Relaxed point defects in Te2Sb2O12Na2FH (Imm2)

Each is one defect in a periodic cell, named by the atoms that it adds and removes. Nearby atoms may have rearranged, and its site needn't be the most stable one. Unless it was free, the lattice is the bulk crystal's, which may come from another functional.

F in place of one Sb atom (F5H4Na8O48Sb7Te8, charge -1, atomic moments summing to 2.5 μB), loosely relaxed in r2SCAN:
80
Lattice="-7.1696 7.2586 0 -7.1696 -7.2586 0 -7.1696 0 10.117" pbc="T T T"
Te -7.16 -5.442 0.022
Te -7.235 5.469 0.023
Te -7.213 -1.851 0.09
O -7.073 -0.022 0.711
O -14.317 0.012 0.799
O -12.969 -2.214 1.202
O -12.908 2.16 1.245
O -8.536 2.193 1.239
O -8.565 -5.111 1.262
O -8.618 -2.194 1.284
O -5.777 -2.229 1.278
O -5.805 2.195 1.277
O -8.617 5.169 1.309
O -10.753 -3.667 1.71
O -10.752 3.618 1.722
H -14.326 0.019 2.315
H -7.077 0.001 2.265
Sb -8.984 -3.691 2.547
Sb -5.376 3.626 2.517
Sb -8.953 3.651 2.52
Sb -12.524 3.576 2.562
O -7.168 -3.69 3.316
F -14.323 0.028 3.306
F -7.109 -0.022 3.254
O -7.165 3.678 3.338
O -12.079 -2.199 3.757
O -9.35 2.235 3.803
O -9.375 -5.089 3.883
O -9.307 -2.299 3.887
O -4.991 -2.254 3.871
O -12.139 2.166 3.901
O -4.989 2.207 3.851
O -9.379 5.03 3.886
O -10.516 -0.021 4.206
O -3.612 -0.022 4.427
Na -7.149 1.656 4.836
Na -7.171 -1.679 4.898
Na -14.233 -1.618 4.898
Na -14.291 1.704 4.895
Te -10.72 -1.756 5.022
Te -10.671 1.715 5.044
Te -10.795 -5.46 5.085
Te -10.774 5.417 5.095
O -10.825 -3.606 5.821
O -10.799 3.562 5.837
O -12.126 -1.238 6.15
O -9.156 1.468 6.188
O -12.207 -5.827 6.306
O -9.325 -1.432 6.284
O -12.189 5.782 6.311
O -16.59 -1.492 6.365
O -11.832 1.018 6.373
O -16.616 1.468 6.371
O -14.541 0.1 6.508
O -7.151 -0.049 6.781
H -10.76 -3.614 7.333
H -10.716 3.625 7.309
Sb -8.944 0.052 7.538
Sb -16.152 -0.012 7.62
Sb -12.562 7.238 7.603
F -10.742 -3.637 8.33
F -13.216 -0.43 8.257
F -10.672 3.697 8.307
O -17.949 -0.062 8.414
O -10.709 0.127 8.364
O -13.027 1.765 8.806
O -12.933 -5.85 8.922
O -12.918 -1.712 8.875
O -15.677 -1.448 8.891
O -8.508 1.452 8.887
O -13.014 5.839 8.908
O -8.641 -1.292 8.966
O -15.811 1.364 8.96
O -14.356 -3.642 9.504
O -14.606 3.732 9.458
Na -10.928 2.001 9.76
Na -17.981 -1.986 9.926
Na -10.738 -1.953 9.889
Na -17.916 1.958 9.941
Te -14.325 1.896 10.051

F in place of one Sb atom (F5H4Na8O48Sb7Te8, charge -3, atomic moments summing to 0.8 μB), loosely relaxed in r2SCAN:
80
Lattice="-7.1696 7.2586 0 -7.1696 -7.2586 0 -7.1696 0 10.117" pbc="T T T"
Te -7.17 -5.455 0.011
Te -7.181 -1.838 0.014
Te -7.162 1.798 0.075
O -14.271 -0.021 0.767
O -7.367 -0.016 0.878
O -8.636 -2.286 1.204
O -12.9 -2.224 1.191
O -12.913 2.193 1.206
O -8.652 2.267 1.2
O -8.57 -5.184 1.273
O -8.549 5.154 1.263
O -5.894 -2.171 1.405
O -5.974 2.134 1.533
O -10.774 -3.747 1.721
O -10.764 3.725 1.705
H -14.273 -0.025 2.305
H -7.274 -0.026 2.301
Sb -8.973 -3.711 2.526
Sb -12.545 3.619 2.535
Sb -8.974 3.702 2.519
Sb -12.552 -3.613 2.559
O -7.18 -3.744 3.346
F -14.264 -0.022 3.294
F -7.224 -0.029 3.32
O -7.187 3.766 3.364
O -12.047 2.183 3.735
O -9.377 -5.127 3.845
O -9.356 -2.297 3.837
O -12.07 -2.169 3.764
O -9.32 2.282 3.83
O -9.399 5.144 3.794
O -12.17 -4.983 3.939
O -5.015 -2.25 3.908
O -10.523 0 4.253
O -3.67 0.012 4.395
Na -7.165 1.668 4.844
Na -7.185 -1.706 4.85
Na -14.096 -1.698 4.966
Na -14.082 1.604 4.965
Te -10.693 1.765 5.048
Te -10.752 -5.452 5.101
Te -10.716 -1.747 5.07
Te -10.758 5.461 5.063
O -10.69 -3.651 5.811
O -10.647 3.674 5.78
O -9.179 -1.472 6.21
O -9.167 1.451 6.206
O -12.161 -5.811 6.333
O -16.556 -1.406 6.296
O -11.997 -1.405 6.293
O -11.984 1.465 6.252
O -12.139 5.804 6.329
O -16.576 1.44 6.367
O -14.499 -0.127 6.551
O -7.102 -0.019 6.753
H -10.708 3.653 7.241
H -10.727 -3.65 7.262
Sb -8.902 -0.014 7.485
Sb -19.7 -0.008 7.602
Sb -16.135 -0.016 7.638
F -13.652 0.603 7.64
F -10.698 3.68 8.249
F -10.715 -3.681 8.271
O -10.664 0.008 8.316
O -17.936 -0.002 8.425
O -12.945 -5.859 8.909
O -15.816 -1.438 8.937
O -8.538 -1.403 8.88
O -8.54 1.345 8.899
O -15.74 1.4 8.938
O -12.943 5.823 8.894
O -13.034 -1.467 8.99
O -12.834 1.478 9.224
O -14.422 -3.697 9.467
O -14.382 3.635 9.474
Na -10.95 -1.894 9.622
Na -10.74 1.936 9.69
Na -17.927 -2.018 9.926
Na -17.895 2.017 9.931
Te -14.338 5.412 10.11

F in place of one Sb atom (F5H4Na8O48Sb7Te8, charge -5, atomic moments summing to 0.9 μB), loosely relaxed in r2SCAN:
80
Lattice="-7.1696 7.2586 0 -7.1696 -7.2586 0 -7.1696 0 10.117" pbc="T T T"
Te -7.105 -5.411 0.023
Te -7.176 -1.8 0.028
Te -7.17 1.8 0.025
Te -7.1 5.408 0.021
O -14.049 0 0.744
O -7.327 0.001 0.911
O -12.766 -2.312 1.107
O -12.771 2.319 1.105
O -8.589 -2.259 1.283
O -8.592 2.265 1.269
O -5.873 -2.103 1.442
O -5.871 2.107 1.436
O -8.346 -5.22 1.457
O -8.345 5.216 1.451
O -10.653 -3.867 1.716
O -10.653 3.869 1.715
H -14.025 0 2.167
H -7.235 0.002 2.281
Sb -12.455 -3.687 2.514
Sb -12.454 3.69 2.516
Sb -8.894 -3.702 2.592
Sb -8.893 3.702 2.591
F -13.994 0.001 3.168
F -7.185 0.004 3.323
O -7.075 -3.672 3.387
O -7.075 3.674 3.385
O -11.938 -2.188 3.6
O -11.937 2.188 3.597
O -4.878 2.165 3.849
O -9.295 -2.306 3.917
O -4.877 -2.164 3.853
O -9.293 2.306 3.916
O -9.276 -5.059 4.003
O -9.275 5.061 3.999
O -10.471 0.001 4.233
O -3.405 0.001 4.558
Na -14.039 -1.618 4.763
Na -14.038 1.634 4.751
Na -7.184 -1.654 4.901
Na -7.19 1.656 4.906
Te -10.746 -1.737 5.062
Te -10.748 1.739 5.062
Te -10.737 -5.431 5.173
Te -10.732 5.434 5.171
O -15.233 0.021 5.67
O -10.848 -3.615 5.813
O -10.846 3.618 5.813
O -12.176 -1.391 6.084
O -12.183 1.398 6.08
O -12.295 -5.852 6.216
O -12.287 5.857 6.219
O -9.28 -1.466 6.281
O -9.287 1.465 6.286
O -16.807 -1.658 6.674
O -16.823 1.658 6.68
O -7.217 0.001 6.869
H -10.81 -3.562 7.289
H -10.813 3.564 7.282
F -14.158 -0.054 7.471
Sb -16.077 -0.001 7.544
Sb -9.038 -0.004 7.636
Sb -5.396 0.003 7.587
F -10.778 -3.548 8.293
F -10.786 3.549 8.287
O -17.961 0 8.395
O -10.689 -0.009 8.439
O -12.935 -5.782 8.847
O -12.931 5.786 8.847
O -15.829 -1.374 9.009
O -8.515 -1.391 9.024
O -15.814 1.38 8.99
O -8.52 1.38 9.028
O -12.973 1.497 9.043
O -12.966 -1.524 9.053
O -14.496 -3.654 9.515
O -14.471 3.652 9.506
Na -10.885 -1.807 9.737
Na -10.892 1.798 9.716
Na -17.888 -2.032 9.806
Na -17.879 2.027 9.808

O in place of one Na atom (F4H4Na7O49Sb8Te8, charge +1), loosely relaxed in r2SCAN:
80
Lattice="-7.1696 7.2586 0 -7.1696 -7.2586 0 -7.1696 0 10.117" pbc="T T T"
Te -7.203 1.81 0.002
O -14.381 0.02 0.745
O -7.265 0.018 0.779
O -8.61 -5.026 1.174
O -8.625 -2.197 1.188
O -5.787 -2.069 1.186
O -13.001 2.222 1.228
O -8.638 2.222 1.194
O -8.608 5.055 1.213
O -13.023 -2.161 1.313
O -5.83 2.191 1.252
O -10.819 -3.61 1.708
H -14.026 0.047 1.656
O -10.823 3.632 1.729
Sb -5.467 -3.503 2.421
H -7.242 -0.038 2.391
Sb -9.032 -3.626 2.519
Sb -9.011 3.631 2.518
Sb -5.419 3.608 2.558
O -7.218 -3.495 3.235
O -7.234 3.577 3.341
F -7.218 -0.078 3.365
F -13.507 0.091 3.381
O -9.559 2.166 3.741
O -9.444 -5.078 3.772
O -9.423 -2.213 3.841
O -12.321 2.076 3.817
O -5.027 2.182 3.849
O -9.39 5.057 3.813
O -12.194 -2.233 3.871
O -12.174 4.893 3.936
O -13.459 1.465 4.135
O -3.658 -0.038 4.343
O -10.788 -0.005 4.437
Na -14.351 -1.574 4.941
Na -7.106 1.612 4.903
Te -10.778 -5.487 5.041
Na -7.221 -1.845 4.997
Te -10.793 -1.841 5.087
Te -10.75 5.45 5.07
Te -10.655 1.747 5.194
O -10.805 -3.657 5.818
O -10.682 3.594 5.814
O -12.201 -5.863 6.267
O -9.371 -1.479 6.305
O -16.499 -1.432 6.262
O -12.183 -1.44 6.308
O -9.177 1.406 6.271
O -16.59 1.453 6.298
O -12.12 5.747 6.346
O -12.033 1.514 6.432
O -7.155 -0.117 6.812
O -14.339 0 6.794
H -10.783 -3.657 7.37
H -10.758 3.626 7.433
Sb -16.13 0.032 7.549
Sb -8.939 -0.058 7.597
Sb -12.575 0.006 7.594
Sb -12.542 7.237 7.593
F -10.779 -3.63 8.355
O -17.928 0.009 8.379
O -10.745 -0.019 8.357
F -10.752 3.627 8.407
O -12.975 -5.846 8.908
O -15.777 -1.398 8.867
O -12.977 -1.393 8.906
O -8.567 -1.431 8.943
O -15.744 1.432 8.883
O -8.57 1.39 8.893
O -12.945 1.386 8.952
O -12.939 5.858 8.974
O -14.326 -3.566 9.371
O -14.315 3.595 9.388
Na -10.78 -1.94 9.9
Na -17.912 1.955 9.906
Na -17.915 -1.938 9.968
Na -10.79 1.928 9.967
Te -14.376 -5.326 10.053
Te -14.404 -1.766 10.087
Te -14.35 5.339 10.106

O in place of one H atom (F4H3Na8O49Sb8Te8, charge +1), loosely relaxed in r2SCAN:
80
Lattice="-7.1696 7.2586 0 -7.1696 -7.2586 0 -7.1696 0 10.117" pbc="T T T"
Te -7.157 -1.781 0.01
Te -7.158 1.783 0.011
O -7.148 0 0.807
O -14.44 0 0.907
O -8.617 -4.944 1.127
O -8.616 4.945 1.127
O -12.986 -2.217 1.234
O -8.562 -2.172 1.225
O -5.764 -2.207 1.226
O -12.989 2.22 1.235
O -8.563 2.173 1.224
O -5.764 2.207 1.225
O -10.77 -3.59 1.731
O -10.77 3.59 1.728
O -15.033 -0.001 2.101
H -7.168 0 2.397
Sb -8.982 -3.595 2.533
Sb -8.983 3.595 2.533
Sb -5.38 3.619 2.548
Sb -12.545 3.64 2.551
F -13.925 0.001 3.212
O -7.183 -3.63 3.319
O -7.184 3.63 3.319
F -7.171 0.001 3.374
O -9.37 -5.062 3.806
O -9.365 -2.188 3.845
O -9.363 2.185 3.842
O -9.369 5.06 3.806
O -12.149 -2.221 3.86
O -4.984 -2.2 3.854
O -12.152 2.218 3.858
O -4.982 2.201 3.854
O -10.775 0 4.388
O -3.585 -0.001 4.377
Na -14.326 -1.705 4.923
Na -7.168 -1.688 4.913
Na -14.333 1.707 4.92
Na -7.168 1.692 4.913
Te -10.747 -5.461 5.063
Te -10.752 -1.797 5.074
Te -10.752 1.801 5.07
Te -10.746 5.456 5.058
O -10.729 -3.632 5.811
O -10.73 3.632 5.812
O -12.144 -5.802 6.318
O -12.147 -1.46 6.316
O -16.497 -1.443 6.277
O -9.331 -1.45 6.296
O -16.496 1.445 6.28
O -12.144 1.461 6.316
O -9.332 1.45 6.295
O -12.142 5.805 6.315
O -14.321 0 6.768
O -7.153 0.001 6.784
H -10.738 -3.645 7.378
H -10.74 3.646 7.378
Sb -19.712 -0.001 7.585
Sb -16.112 -0.001 7.568
Sb -12.533 0.001 7.582
Sb -8.944 0.001 7.568
F -10.74 -3.652 8.363
O -17.918 -0.001 8.367
O -10.726 0 8.371
F -10.744 3.654 8.362
O -15.718 -1.388 8.91
O -12.925 -1.383 8.925
O -8.531 -1.398 8.915
O -15.719 1.384 8.913
O -12.927 1.381 8.927
O -8.533 1.398 8.915
O -12.954 -5.895 8.976
O -12.954 5.887 8.971
O -14.302 -3.546 9.313
O -14.303 3.544 9.311
Na -10.767 -1.974 9.935
Na -10.769 1.977 9.932
Na -17.887 -1.929 9.955
Na -17.886 1.93 9.955
Te -14.346 -5.254 10.058
Te -14.345 5.252 10.059

O in place of one H atom (F4H3Na8O49Sb8Te8, charge -1), loosely relaxed in r2SCAN:
80
Lattice="-7.1696 7.2586 0 -7.1696 -7.2586 0 -7.1696 0 10.117" pbc="T T T"
Te -7.175 -1.806 0.002
O -7.175 0 0.773
O -14.243 -0.003 0.948
O -8.633 -4.935 1.111
O -8.632 4.935 1.119
O -5.769 -4.983 1.178
O -8.573 -2.165 1.237
O -5.776 -2.17 1.234
O -8.576 2.165 1.231
O -5.776 2.171 1.229
O -5.77 4.982 1.185
O -10.768 -3.624 1.72
O -10.766 3.621 1.721
O -14.969 -0.001 2.061
H -7.178 -0.001 2.303
Sb -8.982 -3.616 2.523
Sb -5.381 -3.614 2.527
Sb -8.98 3.609 2.523
Sb -5.38 3.608 2.529
O -7.182 -3.609 3.308
F -7.176 -0.002 3.292
O -7.182 3.597 3.31
O -9.371 -5.04 3.831
O -9.373 -2.203 3.835
O -4.98 -2.194 3.836
O -9.375 2.19 3.828
O -4.979 2.181 3.829
O -9.37 5.028 3.836
O -12.148 -2.266 3.856
F -13.911 -0.009 3.935
O -12.147 2.252 3.851
O -10.761 -0.007 4.367
O -3.576 -0.006 4.374
Na -7.18 -1.666 4.866
Na -14.358 1.732 4.943
Na -7.177 1.66 4.87
Na -14.359 -1.743 4.954
Te -10.774 1.791 5.047
Te -10.75 -5.463 5.052
Te -10.773 -1.804 5.051
Te -10.75 5.454 5.056
O -10.746 -3.638 5.816
O -10.749 3.627 5.815
O -12.161 -5.815 6.278
O -16.528 -1.454 6.303
O -12.145 -1.466 6.32
O -9.353 -1.451 6.269
O -16.528 1.444 6.299
O -9.353 1.441 6.263
O -12.149 1.457 6.314
O -12.16 5.806 6.284
O -7.171 -0.005 6.748
O -14.347 -0.005 6.827
H -10.75 -3.638 7.339
H -10.758 3.63 7.338
Sb -8.968 -0.002 7.549
Sb -16.133 -0.003 7.584
Sb -12.557 -0.003 7.577
Sb -5.383 -0.002 7.56
F -10.753 -3.636 8.332
F -10.762 3.634 8.331
O -17.929 -0.001 8.365
O -10.759 0 8.36
O -12.943 -5.858 8.884
O -15.748 -1.403 8.917
O -12.944 -1.397 8.917
O -8.575 -1.405 8.867
O -15.745 1.401 8.912
O -12.946 1.396 8.913
O -8.576 1.412 8.854
O -12.946 5.866 8.896
O -14.327 -3.571 9.331
O -14.328 3.572 9.331
Na -17.936 -1.966 9.939
Na -10.757 -1.965 9.926
Na -17.936 1.964 9.937
Na -10.756 1.962 9.922
Te -14.352 -5.318 10.054
Te -14.345 1.805 10.115
Te -14.353 5.318 10.062

O in place of one Te atom (F4H4Na8O49Sb8Te7, charge +2), loosely relaxed in r2SCAN:
80
Lattice="-7.1696 7.2586 0 -7.1696 -7.2586 0 -7.1696 0 10.117" pbc="T T T"
Te -7.163 -1.738 0.034
Te -7.18 1.794 0.002
O -14.458 -0.037 0.367
O -7.161 -4.799 0.539
O -7.17 0.021 0.821
O -8.584 5.014 1.149
O -8.36 -4.943 1.226
O -12.976 -2.209 1.175
O -8.583 -2.168 1.22
O -5.765 -2.179 1.241
O -8.591 2.181 1.21
O -5.779 2.199 1.211
O -6.009 -4.951 1.276
O -10.741 -3.66 1.7
O -10.804 3.563 1.729
H -7.186 0.037 2.401
H -14.496 0.224 2.419
Sb -8.981 3.609 2.505
Sb -5.388 3.629 2.503
Sb -8.999 -3.508 2.592
Sb -5.37 -3.513 2.627
O -7.186 3.616 3.286
O -7.19 -3.517 3.363
F -7.189 0.025 3.377
F -14.388 0.13 3.361
O -9.363 -5 3.821
O -12.224 -2.173 3.798
O -9.458 -2.08 3.781
O -9.368 2.196 3.845
O -4.984 2.206 3.81
O -9.354 5.065 3.783
O -4.947 -2.101 3.852
O -12.167 2.267 3.876
O -10.825 0.024 4.409
O -3.527 0.018 4.361
Na -14.365 -1.662 4.883
Na -7.167 -1.658 4.867
Na -7.162 1.713 4.904
Te -10.772 -5.451 5.042
Te -10.85 -1.8 5.021
Na -14.351 1.798 5.009
Te -10.688 5.481 5.048
Te -10.742 1.817 5.083
O -10.84 -3.628 5.765
O -10.677 3.641 5.803
O -9.393 -1.577 6.203
O -12.18 -5.851 6.279
O -16.46 -1.433 6.273
O -12.175 -1.441 6.323
O -9.307 1.401 6.332
O -16.538 1.485 6.291
O -12.124 1.498 6.348
O -12.103 5.745 6.268
O -7.183 -0.112 6.673
O -14.325 0.057 6.783
H -10.871 -3.673 7.373
Sb -8.962 -0.203 7.444
H -10.655 3.614 7.381
Sb -12.543 7.159 7.509
Sb -16.124 0.023 7.562
Sb -12.539 0.023 7.589
F -10.899 -3.72 8.352
O -17.94 0.016 8.359
O -10.665 0.044 8.387
F -10.615 3.574 8.364
O -8.612 -1.604 8.76
O -12.958 5.712 8.786
O -13.292 -6.059 8.854
O -15.701 -1.403 8.885
O -12.922 -1.394 8.921
O -15.743 1.373 8.927
O -12.925 1.371 8.947
O -7.391 0.679 9.232
O -14.339 3.525 9.317
O -14.34 -3.581 9.49
Na -17.916 -1.964 9.905
Na -10.777 -2.011 9.931
Na -17.843 1.918 9.955
Na -10.901 1.985 9.96
Te -14.352 5.286 9.99

O in place of one Te atom (F4H4Na8O49Sb8Te7, charge +4), loosely relaxed in r2SCAN:
80
Lattice="-7.1696 7.2586 0 -7.1696 -7.2586 0 -7.1696 0 10.117" pbc="T T T"
Te -7.167 -1.658 0.051
O -7.112 -4.631 0.439
O -0.527 0.081 0.518
O -7.165 0.081 0.822
O -5.873 -4.926 1.088
O -8.549 2.267 1.136
O -8.611 5.013 1.104
O -8.282 -4.886 1.161
O -8.566 -2.163 1.213
O -5.768 -2.162 1.219
O -13.011 -2.119 1.245
O -5.732 2.25 1.155
O -10.719 -3.647 1.69
O -10.77 3.599 1.7
H -7.159 0.076 2.469
Sb -8.957 3.616 2.509
Sb -5.367 3.617 2.504
Sb -8.983 -3.51 2.593
Sb -5.345 -3.527 2.58
H -13.477 -0.277 2.838
O -7.161 -3.568 3.303
O -7.163 3.612 3.281
F -7.162 0.028 3.435
F -14.09 -0.083 3.534
O -9.342 -5.043 3.773
O -12.163 -2.197 3.78
O -9.386 -2.089 3.802
O -4.944 -2.123 3.825
O -12.164 2.215 3.78
O -9.371 2.175 3.789
O -4.972 2.195 3.82
O -9.325 5.067 3.796
O -10.814 -0.003 4.363
O -3.586 -0.007 4.408
Na -7.159 -1.701 4.885
Na -7.17 1.745 4.914
Te -10.738 -5.454 5.025
Na -14.348 -1.807 5.02
Te -10.799 -1.808 5.02
Na -14.327 1.722 4.953
Te -10.765 1.799 5.02
Te -10.696 5.437 5.033
O -10.756 -3.633 5.754
O -10.71 3.613 5.756
O -9.323 -1.526 6.207
O -12.159 -5.809 6.316
O -16.543 -1.469 6.334
O -12.157 -1.494 6.293
O -9.34 1.419 6.264
O -16.507 1.464 6.262
O -12.146 1.455 6.28
O -12.163 5.658 6.266
O -14.342 -0.017 6.746
O -7.146 0.088 6.842
H -10.817 -3.653 7.379
Sb -9.011 -0.1 7.446
H -10.717 3.609 7.401
Sb -12.475 7.124 7.42
Sb -12.563 -0.015 7.535
Sb -16.115 0.022 7.553
O -10.747 -0.058 8.329
F -10.865 -3.677 8.354
O -17.958 0.085 8.371
F -10.706 3.61 8.377
O -8.51 -1.523 8.75
O -15.727 -1.388 8.913
O -12.982 -1.446 8.876
O -12.918 1.336 8.91
O -15.699 1.418 8.872
O -8.574 1.27 9.004
O -12.922 6.091 9.037
O -14.189 3.585 9.238
O -14.605 -6.467 9.543
O -14.304 -3.703 9.531
Na -10.799 -1.968 9.919
Na -10.873 1.937 9.943
Na -17.721 2.003 9.94
Na -17.874 -1.929 9.955
Te -14.344 5.271 10.02
Te -14.305 1.835 10.075

O in place of one Te atom (F4H4Na8O49Sb8Te7, charge -2, atomic moments summing to 1.7 μB), loosely relaxed in r2SCAN:
80
Lattice="-7.1696 7.2586 0 -7.1696 -7.2586 0 -7.1696 0 10.117" pbc="T T T"
Te -7.156 1.895 0.001
Te -7.209 -1.722 0.083
Te -7.167 5.495 0.061
O -7.349 -4.539 0.429
O -7.096 0.061 0.794
O -14.366 -0.091 0.859
O -8.59 -4.785 1.056
O -12.884 -2.256 1.22
O -5.761 -2.239 1.214
O -5.733 2.181 1.228
O -8.582 4.972 1.242
O -8.527 2.144 1.286
O -8.554 -2.006 1.398
O -12.72 2.047 1.423
O -10.732 -3.602 1.751
O -10.724 3.657 1.763
H -14.338 -0.119 1.927
H -7.132 0.051 2.326
Sb -5.361 3.61 2.523
Sb -8.969 -3.531 2.582
Sb -12.514 3.624 2.555
Sb -8.947 3.594 2.552
O -7.156 -3.613 3.332
F -14.332 -0.095 3.295
F -7.125 0.002 3.313
O -7.148 3.577 3.352
O -9.355 -5.035 3.817
O -9.381 2.159 3.828
O -4.933 2.155 3.771
O -12.135 -2.258 3.866
O -4.947 -2.215 3.871
O -12.138 2.241 3.928
O -9.33 4.976 3.916
O -9.348 -2.199 3.955
O -3.493 -0.038 4.345
O -10.811 -0.034 4.389
Na -14.338 1.534 4.716
Na -14.332 -1.63 4.818
Na -7.112 -1.719 4.881
Na -7.17 1.631 4.928
Te -10.747 -5.496 5.026
Te -10.8 -1.814 5.114
Te -10.747 1.767 5.089
Te -10.72 5.445 5.101
O -10.807 -3.664 5.815
O -10.711 3.61 5.856
O -12.176 -5.893 6.174
O -9.337 1.367 6.243
O -12.236 -1.459 6.306
O -16.501 -1.434 6.343
O -12.144 1.428 6.331
O -16.517 1.463 6.278
O -12.105 5.795 6.336
O -9.464 -1.505 6.402
O -7.194 -0.215 6.626
O -14.357 0.028 6.834
H -10.811 -3.663 7.319
H -10.717 3.628 7.338
Sb -12.558 -0.004 7.617
Sb -8.903 -0.037 7.612
Sb -5.479 0.012 7.578
Sb -16.159 0.05 7.61
F -10.828 -3.649 8.314
F -10.72 3.645 8.337
O -10.763 -0.02 8.394
O -17.969 0.078 8.356
O -13.204 -5.801 8.67
O -8.381 1.365 8.748
O -8.563 -1.486 8.921
O -13.01 -1.434 8.91
O -12.946 1.427 8.911
O -15.731 1.466 8.918
O -12.958 5.837 8.913
O -15.79 -1.309 8.992
O -14.314 3.662 9.446
O -14.67 -3.555 9.516
Na -18.33 1.945 9.82
Na -10.516 1.95 9.823
Na -10.683 -1.994 9.932
Na -18.01 -1.936 9.912

O in place of one Te atom (F4H4Na8O49Sb8Te7, charge -4), loosely relaxed in r2SCAN:
80
Lattice="-7.1696 7.2586 0 -7.1696 -7.2586 0 -7.1696 0 10.117" pbc="T T T"
O -6.199 -5.108 0.036
Te -7.162 1.851 0.023
Te -7.286 5.487 0.097
O -7.135 0.004 0.766
O -14.637 -0.102 0.868
O -5.839 -2.372 1.169
O -8.749 4.931 1.2
O -8.583 -5.008 1.282
O -13.052 -2.184 1.319
O -8.567 -2.098 1.334
O -8.593 2.156 1.272
O -5.859 2.156 1.35
O -12.746 1.841 1.352
O -10.87 -3.461 1.782
O -10.811 3.59 1.778
H -14.569 -0.115 1.915
H -7.19 -0.014 2.157
Sb -9.036 -3.696 2.47
Sb -12.629 3.503 2.513
Sb -9.04 3.604 2.573
Sb -5.446 3.639 2.555
F -7.206 -0.041 3.186
F -14.485 -0.124 3.306
O -7.213 -3.694 3.384
O -7.252 3.632 3.369
O -9.398 2.149 3.846
O -9.537 -5.03 3.905
O -9.448 -2.291 3.863
O -12.27 -2.227 3.931
O -12.157 2.141 3.885
O -5.104 2.214 3.888
O -12.195 4.939 3.894
O -9.467 5.014 3.896
O -10.75 -0.048 4.41
O -3.742 -0.006 4.427
Na -7.21 -1.776 4.673
Na -14.489 1.532 4.694
Na -7.217 1.537 4.81
Na -14.445 -1.616 4.894
Te -10.891 -5.465 5.111
Te -10.835 -1.854 5.079
Te -10.767 1.758 5.095
Te -10.842 5.448 5.144
O -10.923 -3.646 5.884
O -10.722 3.576 5.864
O -12.359 -5.764 6.322
O -9.431 -1.612 6.306
O -16.501 -1.39 6.276
O -12.189 -1.39 6.342
O -12.179 1.446 6.319
O -9.319 1.373 6.267
O -16.612 1.473 6.312
O -7.135 -0.417 6.438
O -12.074 5.787 6.477
O -14.369 0.024 6.897
H -10.71 3.619 7.32
H -10.772 -3.575 7.425
Sb -8.822 -0.17 7.473
Sb -16.22 0.058 7.622
Sb -12.525 0.058 7.668
Sb -5.695 0.199 7.755
O -18.054 0.121 8.309
O -10.627 0.077 8.299
F -10.626 3.627 8.32
F -10.665 -3.511 8.4
O -7.59 0.989 8.376
O -8.618 -1.552 8.878
O -12.943 1.521 8.907
O -15.714 1.551 8.871
O -14.601 -3.3 8.993
O -12.882 -1.251 9.041
O -13.028 5.956 9.024
O -15.957 -1.105 9.129
O -12.469 -5.489 9.161
Na -16.134 -4.836 9.306
O -14.289 3.668 9.523
Na -18.082 -1.959 9.925
Na -10.792 -1.861 10.017
Na -17.669 1.991 10.044
Te -14.439 -1.868 10.059

O in place of one Te atom (F4H4Na8O49Sb8Te7, charge +3, atomic moments summing to 0.9 μB), loosely relaxed in r2SCAN:
80
Lattice="-7.1696 7.2586 0 -7.1696 -7.2586 0 -7.1696 0 10.117" pbc="T T T"
Te -7.181 -1.659 0.046
O -7.136 -4.628 0.429
O -7.539 -7.205 0.491
O -7.18 0.094 0.805
O -8.34 -4.852 1.148
O -5.918 -4.87 1.103
O -8.598 5.039 1.134
O -12.977 -2.166 1.186
O -8.579 -2.118 1.231
O -5.773 -2.11 1.23
O -5.738 2.227 1.159
O -8.554 2.27 1.151
O -10.726 -3.64 1.689
O -10.772 3.626 1.699
H -7.174 0.064 2.43
Sb -8.96 3.639 2.505
Sb -5.372 3.62 2.479
Sb -8.978 -3.508 2.571
Sb -5.358 -3.503 2.562
O -7.165 -3.557 3.308
O -7.161 3.632 3.282
H -13.072 -0.829 3.431
F -7.173 0.009 3.4
F -13.845 -0.273 3.583
O -12.153 -2.138 3.727
O -9.359 -5.034 3.772
O -9.391 -2.114 3.819
O -4.945 -2.11 3.819
O -12.145 2.247 3.772
O -9.36 2.204 3.8
O -4.983 2.227 3.822
O -9.324 5.08 3.811
O -10.801 0.011 4.348
O -3.6 0.012 4.399
Na -14.318 1.607 4.799
Na -7.184 -1.718 4.881
Na -7.183 1.713 4.879
Te -10.75 -5.438 5.025
Te -10.798 -1.786 5.024
Te -10.763 1.812 5.017
Te -10.708 5.457 5.031
Na -14.452 -1.862 5.138
O -10.805 -3.612 5.749
O -10.704 3.629 5.759
O -9.345 -1.511 6.219
O -12.182 -5.805 6.302
O -12.188 -1.463 6.264
O -16.562 -1.442 6.339
O -9.352 1.423 6.268
O -16.525 1.489 6.265
O -12.164 1.464 6.254
O -12.171 5.668 6.253
O -14.364 0 6.748
O -7.159 0.053 6.797
H -10.857 -3.639 7.38
H -10.708 3.621 7.377
Sb -12.499 7.127 7.412
Sb -9.014 -0.091 7.47
Sb -12.576 0.011 7.527
Sb -16.138 0.052 7.56
O -10.767 -0.03 8.322
F -10.904 -3.668 8.356
O -17.985 0.112 8.369
F -10.693 3.616 8.355
O -8.542 -1.533 8.754
O -15.752 -1.354 8.913
O -12.999 -1.406 8.867
O -15.725 1.441 8.879
O -12.935 1.375 8.891
O -8.523 1.234 8.976
O -12.92 6.009 8.965
O -14.232 3.598 9.26
O -14.514 -6.526 9.456
O -14.311 -3.596 9.509
Na -10.802 -1.944 9.929
Na -10.843 1.946 9.917
Na -17.896 -1.932 9.953
Na -17.744 2.017 9.963
Te -14.359 5.307 10.021
Te -14.318 1.85 10.073
